Relaxed crystal structures

Ba2YbCu3O7 (Pmmm), relaxed in r2SCAN:
{"group": "Pmmm", "cell": {"a": 3.802, "b": 3.856, "c": 11.621}, "sites": [["Ba", "2q", 0, 0, 0.317], ["Yb", "1a", 0, 0, 0], ["Cu", "1h", 0.5, 0.5, 0.5], ["Cu", "2t", 0.5, 0.5, 0.1426], ["O", "1d", 0.5, 0, 0.5], ["O", "2r", 0, 0.5, 0.1198], ["O", "2s", 0.5, 0, 0.1201], ["O", "2t", 0.5, 0.5, 0.3408]]}

Ba2LaCu2AuO7 (Pmmm), relaxed in r2SCAN:
{"group": "Pmmm", "cell": {"a": 3.86, "b": 4.006, "c": 12.092}, "sites": [["Ba", "2q", 0, 0, 0.3107], ["La", "1a", 0, 0, 0], ["Au", "1h", 0.5, 0.5, 0.5], ["Cu", "2t", 0.5, 0.5, 0.148], ["O", "1d", 0.5, 0, 0.5], ["O", "2r", 0, 0.5, 0.1289], ["O", "2s", 0.5, 0, 0.1317], ["O", "2t", 0.5, 0.5, 0.3327]]}

Ra2AcAgCu2O7 (Pmmm), relaxed in r2SCAN:
{"group": "Pmmm", "cell": {"a": 3.942, "b": 4.079, "c": 12.271}, "sites": [["Ra", "2q", 0, 0, 0.3165], ["Ac", "1a", 0, 0, 0], ["Ag", "1h", 0.5, 0.5, 0.5], ["Cu", "2t", 0.5, 0.5, 0.1571], ["O", "1d", 0.5, 0, 0.5], ["O", "2r", 0, 0.5, 0.1332], ["O", "2s", 0.5, 0, 0.1352], ["O", "2t", 0.5, 0.5, 0.3331]]}
